Relaxed structures from a DFT study of interstitial H near the interface of HfO2/SiO2 on Si(110)

They can include metastable forms and reference structures, such as a clean host or a free molecule. Learned potentials proposed many of the starting structures, and made any amorphous part.

A periodic cell (H9Hf68O260Si244, charge +1), relaxed in HSE06:
581
Lattice="10.8885 11.549 0 -10.8885 11.549 0 -0.6497 0.8591 35.8661" pbc="T T T"
Si 2.397 5.865 0.189
Si 2.398 17.405 0.192
Si -2.873 5.999 0.303
Si 1.168 7.915 0.336
Si -4.179 7.975 0.273
Si 6.72 7.966 0.272
Si -8.343 9.855 0.264
Si 2.544 9.863 0.263
Si -2.987 10.039 0.338
Si 7.905 10.034 0.334
Si -2.869 17.533 0.327
Si 1.168 19.455 0.332
Si -4.131 15.506 0.379
Si 6.765 15.507 0.36
Si 1.112 3.947 0.549
Si -4.39 11.928 0.53
Si 6.503 11.926 0.523
Si -2.783 13.596 0.534
Si 8.111 13.594 0.515
Si -8.304 13.687 0.481
Si 2.588 13.686 0.479
Si -9.653 11.772 0.565
Si 1.233 11.776 0.571
Si 1.111 15.492 0.554
Si 3.926 5.965 2.092
Si 3.929 17.511 2.092
Si -5.583 7.907 2.194
Si 5.31 7.905 2.192
Si -7.002 9.796 2.236
Si 3.893 9.797 2.231
Si -1.552 5.979 2.288
Si -0.172 7.919 2.296
Si -1.562 9.856 2.27
Si -5.545 15.614 2.29
Si 5.352 15.614 2.279
Si -1.552 17.527 2.308
Si -0.171 19.465 2.295
Si -1.56 21.403 2.269
Si -1.448 2.097 2.42
Si -5.71 11.753 2.406
Si 5.184 11.753 2.402
Si -1.45 13.646 2.433
Si -6.961 13.723 2.389
Si 3.933 13.724 2.384
Si -0.12 0.169 2.455
Si -0.195 4.057 2.453
Si -0.122 11.719 2.46
Si -0.194 15.604 2.459
Si 2.589 5.988 4.119
Si 2.591 17.535 4.119
Si -2.883 5.996 4.218
Si -4.27 7.894 4.168
Si 1.189 7.892 4.215
Si 6.618 7.894 4.171
Si -8.322 9.793 4.207
Si -2.896 9.81 4.211
Si 2.57 9.793 4.203
Si 7.994 9.809 4.21
Si -4.25 11.734 4.245
Si 6.642 11.734 4.243
Si -4.231 15.62 4.237
Si 6.661 15.62 4.229
Si -2.885 17.544 4.231
Si 1.189 19.439 4.215
Si 1.207 4.089 4.311
Si -9.643 11.732 4.311
Si 1.249 11.732 4.311
Si -8.351 13.705 4.276
Si -2.907 13.668 4.266
Si 2.543 13.705 4.273
Si 7.986 13.668 4.258
Si 1.21 15.636 4.314
Si -1.528 5.988 6.143
Si 3.914 5.979 6.096
Si -5.609 7.891 6.101
Si 5.279 7.891 6.104
Si -6.953 9.813 6.131
Si -1.529 9.81 6.142
Si 3.937 9.813 6.129
Si -5.611 11.748 6.149
Si 5.28 11.748 6.147
Si -5.606 15.611 6.14
Si 5.286 15.611 6.135
Si 3.916 17.527 6.095
Si -1.529 21.358 6.143
Si -1.521 2.129 6.177
Si -0.166 4.067 6.221
Si -0.149 7.894 6.152
Si -0.168 11.741 6.162
Si 10.718 11.741 6.162
Si -6.956 13.685 6.16
Si -1.521 13.677 6.181
Si 3.936 13.685 6.158
Si -0.166 15.615 6.223
Si -1.528 17.535 6.151
Si -0.15 19.441 6.153
Si -2.9 5.984 8.043
Si -4.278 7.89 8.03
Si 6.61 7.889 8.034
Si -9.662 11.744 8.029
Si 1.228 11.744 8.028
Si -2.901 17.532 8.049
Si 1.21 4.052 8.14
Si 2.578 5.966 8.065
Si 1.231 7.905 8.06
Si -8.305 9.824 8.065
Si -2.914 9.809 8.059
Si 2.584 9.824 8.064
Si 7.975 9.808 8.061
Si -4.256 11.753 8.063
Si 6.634 11.753 8.063
Si -8.317 13.681 8.076
Si -2.888 13.68 8.106
Si 2.574 13.681 8.073
Si 8 13.68 8.103
Si -4.251 15.6 8.063
Si 1.211 15.6 8.14
Si 6.638 15.601 8.06
Si 2.579 17.514 8.064
Si 1.231 19.453 8.06
Si -1.472 5.999 9.903
Si -5.642 7.886 9.95
Si -0.189 11.729 9.865
Si -1.473 17.548 9.907
Si -0.192 23.279 9.865
Si -1.483 2.124 10.011
Si 3.915 5.933 10.029
Si -0.136 7.919 9.964
Si 5.248 7.886 9.957
Si -6.978 9.827 10.026
Si -1.534 9.817 9.966
Si 3.912 9.827 10.027
Si -5.622 11.754 9.973
Si 5.268 11.754 9.973
Si -6.996 13.687 10.022
Si -1.481 13.673 10.012
Si 3.895 13.687 10.02
Si -5.583 15.578 10.002
Si 5.307 15.578 10
Si 3.915 17.481 10.028
Si -0.137 19.467 9.965
Si -1.535 21.365 9.968
Si -0.162 4.073 10.068
Si -0.161 15.622 10.068
Si -9.766 11.732 11.747
Si 1.126 11.731 11.747
Si -2.802 6 11.79
Si -4.186 7.88 11.774
Si 6.703 7.88 11.786
Si -4.216 11.771 11.841
Si 6.67 11.77 11.845
Si 2.369 13.718 11.846
Si -4.032 15.574 11.796
Si 6.856 15.573 11.796
Si -2.801 17.55 11.795
Si 1.244 7.868 11.872
Si -2.856 9.825 11.924
Si 8.032 9.825 11.928
Si -8.52 13.718 11.85
Si 1.244 19.415 11.872
Si 2.543 5.94 11.981
Si -8.371 9.844 11.959
Si 2.523 9.843 11.963
Si -2.782 13.609 11.972
Si 8.107 13.608 11.973
Si 2.544 17.488 11.982
Si 1.031 4.07 12.121
Si 1.031 15.618 12.12
Si -5.513 15.654 13.519
Si 5.375 15.652 13.52
Si -5.731 11.985 13.591
Si 5.156 11.986 13.597
Si -7.047 13.894 13.592
Si 3.839 13.894 13.589
Si -5.51 8.008 13.669
Si 5.383 8.006 13.686
Si -6.792 9.927 13.725
Si 4.099 9.924 13.737
Si -0.136 11.709 13.689
Si -0.136 23.253 13.692
Si -1.61 5.992 13.792
Si 4.071 6.007 13.79
Si -0.082 7.78 13.774
Si -1.403 9.686 13.823
Si -1.607 17.539 13.796
Si 4.072 17.554 13.792
Si -0.08 19.328 13.776
Si -1.405 21.231 13.827
Si -1.664 1.896 14.101
Si -0.446 3.99 14.136
Si -1.668 13.445 14.099
Si -0.444 15.536 14.137
O -9.663 11.843 14.668
O 1.223 11.855 14.668
H -5.012 12.23 14.842
H 5.877 12.246 14.844
H -2.596 6.202 14.888
H -2.592 17.748 14.892
O -4.548 8.339 14.96
O 6.336 8.321 14.991
O -7.586 14.331 15.124
O 3.297 14.331 15.12
O 0.824 7.793 15.181
O -5.249 15.513 15.188
O 5.637 15.508 15.19
O 0.825 19.347 15.183
O 3.51 5.476 15.281
O -2.149 9.341 15.261
O 3.513 17.025 15.285
O -2.149 20.876 15.265
O -7.037 9.723 15.354
O 3.838 9.715 15.363
O -2.637 13.022 15.395
O 8.259 13.021 15.401
O 0.239 4.231 15.649
O 0.245 15.774 15.649
Si -6.772 15.586 15.829
Si 4.113 15.582 15.83
Si -3.621 9.234 15.921
Si 7.27 9.231 15.932
O -4.044 10.793 16.118
O 6.846 10.792 16.102
Si -9.642 11.522 16.236
Si 1.239 11.525 16.233
O 0.418 10.141 16.375
O 0.423 21.69 16.392
Si 0.914 8.613 16.557
Si -3.269 12.136 16.618
Si 7.623 12.129 16.615
Si 0.926 20.162 16.561
Si -7.446 9.908 16.879
Si 3.429 9.906 16.887
O -8.202 11.342 16.932
O 2.677 11.342 16.934
O -10.387 12.688 17.006
O 0.488 12.681 17.011
Si -0.139 4.498 17.183
O 2.406 8.672 17.181
Si -0.132 16.043 17.182
O 2.424 20.219 17.169
O -3.698 8.493 17.342
O -1.486 16.929 17.349
O -1.496 5.375 17.355
O 7.203 8.528 17.375
O -6.829 15.481 17.422
O 4.051 15.466 17.423
O -4.34 12.977 17.525
O 6.547 12.961 17.524
O -2.104 11.649 17.639
O 8.784 11.632 17.639
O -0.058 8.02 17.676
O -0.028 19.559 17.69
O -0.473 3.162 18.024
O 1.045 5.248 17.997
O -0.469 14.711 18.027
O 1.054 16.794 17.995
O -6.365 9.916 18.087
O 4.513 9.92 18.091
Si 0.481 1.931 18.383
Si 0.47 13.468 18.391
O -3.844 5.878 18.642
Si -2.255 5.747 18.706
Si -2.23 17.307 18.707
O -3.821 17.442 18.663
O 1.931 13.843 19
O -8.952 13.872 18.995
Si 6.526 13.345 19.102
Si -4.359 13.358 19.105
O -1.914 7.323 19.156
Hf -4.038 7.931 19.16
Si -0.415 7.996 19.225
O -1.89 18.881 19.16
Hf -4.013 19.495 19.191
Si -0.388 19.549 19.239
O 7.31 14.71 19.347
Hf -7.225 15.285 19.329
Hf 3.648 15.25 19.327
O -3.564 14.717 19.356
Hf -1.774 11.128 19.485
Hf 9.147 11.134 19.484
O -0.098 1.017 19.628
Si 1.237 5.541 19.598
Si -6.664 9.479 19.637
O -0.115 12.563 19.639
Si 1.248 17.081 19.596
O -6.117 7.904 19.653
O 4.789 7.923 19.674
Si 4.241 9.498 19.65
O -5.866 13.622 19.745
O 5.016 13.593 19.744
O 2.823 5.575 19.83
O 2.836 17.113 19.826
O -3.183 9.62 19.878
O 0.577 6.982 19.986
O -0.523 9.429 19.969
O 7.757 9.603 19.96
O -3.626 12.161 19.97
O 7.283 12.161 19.965
O 0.588 18.518 20
O -0.484 20.995 19.961
O -1.907 4.989 20.094
O -8.156 9.795 20.112
O 2.754 9.81 20.142
O -1.874 16.532 20.082
O 0.559 4.38 20.487
O 0.59 15.897 20.471
O 5.009 16.307 20.505
O -5.862 16.358 20.49
Hf -3.904 4.546 20.723
O -5.667 10.12 20.734
O 5.266 10.147 20.714
Hf -3.885 16.119 20.718
O -4.21 6.712 21.009
Hf -9.251 13.021 21.036
O -4.182 18.294 21.032
Hf 1.604 13.005 21.055
O -7.874 14.51 21.115
O 2.996 14.484 21.119
Hf 4.494 6.658 21.413
Hf 4.472 18.179 21.392
O -1.862 11.271 21.529
O 9.067 11.31 21.527
Hf -3.983 10.753 21.591
Hf 6.934 10.789 21.599
O -7.698 12.035 21.768
O 3.163 12.029 21.811
Hf -0.807 4.697 21.93
Hf -0.793 16.145 21.908
O 3.097 7.977 22.041
O -10.143 11.224 21.963
O 0.714 11.201 21.984
Hf 4.585 13.641 21.962
Hf -6.287 13.656 21.958
O 3.089 19.512 22.014
O -1.36 7.412 22.106
Hf -8.39 10.001 22.117
Hf 2.47 9.998 22.14
O -4.501 14.633 22.067
O 6.388 14.592 22.069
O -1.389 19.094 22.078
Hf -0.918 9.407 22.224
Hf -0.872 21.026 22.225
O -2.842 5.019 22.527
O -2.789 16.603 22.488
O -3.106 9.193 22.59
O -5.23 12.011 22.622
O 5.646 11.992 22.643
O -1.45 2.908 22.729
O -1.483 14.392 22.7
O 1.028 2.173 22.791
O 3.407 5.592 22.791
Hf -3.183 7.109 22.812
O 7.818 9.332 22.777
O 0.977 13.727 22.793
O 3.375 17.121 22.779
Hf -3.147 18.684 22.827
O 0.932 8.771 22.928
O 0.955 20.343 22.921
O 0.526 5.553 22.993
O 0.46 17.13 22.961
O -5.303 7.368 23.107
O 5.619 7.434 23.106
Hf -0.708 0.928 23.189
Hf -0.771 12.405 23.219
Hf 1.767 18.525 23.428
Hf 1.777 6.982 23.454
O -7.115 10.012 23.749
O -7.135 14.444 23.707
O 3.756 14.428 23.714
O 3.76 10.02 23.77
O 8.227 12.48 23.825
Hf -3.334 14.416 23.763
Hf 7.561 14.445 23.759
O -1.101 10.474 23.884
O -2.681 12.485 23.884
O -0.967 22.112 23.905
O -4.926 16.228 24.451
O 5.968 16.192 24.465
Hf -6.887 16.376 24.517
Hf 4.003 16.39 24.514
Hf -6.028 8.479 24.612
Hf 4.851 8.482 24.622
O -4.628 10.111 24.617
Hf -5.946 11.664 24.562
Hf 4.891 11.686 24.574
O 6.215 10.14 24.748
Hf -8.98 13.859 24.723
Hf 1.866 13.865 24.706
O -2.562 18.124 24.725
O -2.576 6.698 24.755
O 3.325 7.109 24.845
O -4.857 13.403 24.81
O 6.073 13.368 24.834
O 3.313 18.648 24.825
O 0.165 12.712 24.994
O -10.72 12.783 24.992
Hf 8.254 10.59 25.135
O -7.782 12.322 25.243
O 3.064 12.348 25.242
O 2.074 15.841 25.232
O 2.082 4.284 25.257
O 0.683 18.365 25.343
O 0.678 6.806 25.364
Hf -2.636 10.531 25.39
O -2.958 3.5 25.662
O -2.965 15.036 25.656
O -1.536 20.611 25.809
Hf -3.755 5.438 26.023
O -5.044 7.072 25.997
O -1.235 9.188 25.984
Hf -3.778 16.962 26.02
O -5.026 18.655 26.009
Hf -1.108 7.318 26.118
Hf -1.134 18.803 26.082
O 8.926 11.897 26.396
O -2.028 12.022 26.462
O 3.897 5.398 26.65
O -6.404 9.222 26.585
O 4.438 9.218 26.607
O -5.675 11.792 26.622
O 5.115 11.79 26.638
O 3.886 16.955 26.645
Hf 1.742 5.667 26.797
Hf -4.458 13.856 26.757
Hf 6.409 13.904 26.758
Hf 1.752 17.23 26.775
O -9.288 13.607 26.876
O 1.559 13.642 26.87
Hf -10.988 12.085 27.01
Hf -0.143 12.092 27.041
O -3.552 9.868 27.068
O 7.358 10.002 27.209
O -6.491 14.095 27.224
O 4.392 14.119 27.23
O -2.321 6.127 27.328
O -2.342 17.669 27.327
O -9.198 10.834 27.36
O 1.698 10.855 27.36
Hf -7.656 12.351 27.407
Hf 3.17 12.387 27.401
O -4.662 15.781 27.432
O 6.224 15.818 27.438
Hf -6.448 7.342 27.457
Hf 4.427 7.313 27.457
O 0.133 4.689 27.572
O 2.416 7.527 27.607
O 0.126 16.279 27.564
O 2.417 19.082 27.606
H 8.151 10.156 27.729
Hf -5.196 10.215 27.912
Hf 5.518 10.242 27.939
O -0.162 7.437 27.989
O -0.199 19.046 27.953
Hf 1.088 9.047 28.266
Hf 1.114 20.583 28.281
O -0.454 1.773 28.432
O 6.854 13.043 28.449
Hf -6.497 15.726 28.436
Hf 4.376 15.755 28.436
O 2.45 4.543 28.461
O -0.513 10.481 28.482
O -4.074 13.083 28.504
O -0.462 13.346 28.459
O 2.437 16.112 28.457
O -0.546 21.988 28.47
Hf 1.021 3.048 28.697
Hf 1.002 14.626 28.701
O -5.572 8.511 28.927
O 5.279 8.522 28.93
Hf -1.133 5.684 28.99
O -6.631 11.434 29.009
O 4.199 11.415 29.02
Hf -1.15 17.251 28.988
O -5.987 17.615 29.027
O 4.882 17.627 29.031
O -8.284 13.377 29.266
O 2.594 13.399 29.265
O -2.649 4.628 29.728
O -2.841 11.262 29.737
O 8.118 11.278 29.743
O -2.646 16.18 29.734
Si -1.356 10.652 29.867
Si 7.319 12.671 29.943
Si -1.284 22.227 29.91
Si -3.588 12.677 29.98
O 0.179 4.342 30.129
O 1.746 8.974 30.056
O 0.172 15.924 30.129
O 1.747 20.51 30.08
O -6.223 14.846 30.331
O 4.668 14.85 30.326
O -1.574 9.175 30.381
O -1.512 20.785 30.508
Hf -5.531 7.244 30.636
Hf 5.355 7.238 30.636
Hf -6.804 12.685 30.592
Hf 4.074 12.717 30.598
O -2.575 13.744 30.611
O 8.298 13.748 30.602
O -1.193 18.32 30.642
O -1.177 6.734 30.663
O 6 12.424 30.834
O -0.341 23.119 30.849
O -0.443 11.518 30.87
O -4.882 12.452 30.908
O -3.67 19.228 30.938
O -3.666 7.617 30.995
Si -2.73 3.744 31.067
Si -2.728 15.288 31.07
Si -2.101 7.919 31.221
Si -2.11 19.492 31.239
O -6.897 8.409 31.387
O 3.984 8.405 31.374
Si 2.391 8.511 31.486
Si 2.398 20.043 31.505
O 0.424 13.889 31.619
O 0.462 2.355 31.68
Si 0.049 3.926 31.711
Si 0.042 15.468 31.701
Si -5.7 15.599 31.727
Si 5.187 15.606 31.726
O -6.027 17.155 31.702
O 4.847 17.155 31.699
O 1.782 7.076 31.912
O -4.106 15.442 31.883
O 6.781 15.446 31.882
O 1.801 18.597 31.915
O -1.509 4.074 32.1
O -7.584 11.772 32.135
O 3.3 11.811 32.139
Si -0.214 12.475 32.133
O -1.51 15.634 32.102
Si -11.057 12.483 32.16
O 1.993 9.553 32.636
O 1.095 4.702 32.655
O 1.099 16.222 32.654
O 1.987 21.074 32.662
O -1.934 8.325 32.775
O -6.47 14.677 32.834
O 4.42 14.666 32.823
O -2.004 19.81 32.816
O -1.597 12.682 32.935
O 9.309 12.652 32.925
Si 2.283 11.053 33.147
O -9.993 11.812 33.147
O 0.875 11.829 33.113
Si 1.281 6.232 33.185
Si -8.588 11.026 33.16
Si 1.287 17.755 33.184
O -0.189 6.646 33.671
O -0.186 18.177 33.651
Si -1.322 7.689 34.105
Si -1.325 19.197 34.122
O 2.266 6.441 34.473
Si -1.924 12.706 34.514
Si 8.968 12.695 34.503
Si -6.531 14.623 34.465
Si 4.357 14.616 34.458
O 2.265 17.967 34.476
O -8.123 10.915 34.716
O 2.741 10.938 34.705
O -2.468 6.888 34.908
H -5.727 8.798 34.947
H 5.171 8.784 34.946
O -2.718 11.34 34.895
O 8.175 11.331 34.889
O -2.736 14.047 34.938
O 8.15 14.037 34.916
O -8.073 14.63 34.944
O 2.817 14.625 34.939
O -0.637 8.842 35.009
O 5.04 13.247 35.002
O -5.849 13.254 35.01
O -5.767 15.969 34.967
O 5.124 15.963 34.953
O -2.435 18.38 34.956
O -0.637 20.366 35.003
O -0.511 1.245 35.24
O -0.508 12.79 35.241
H -0.48 4.633 35.275
H -0.478 16.178 35.278
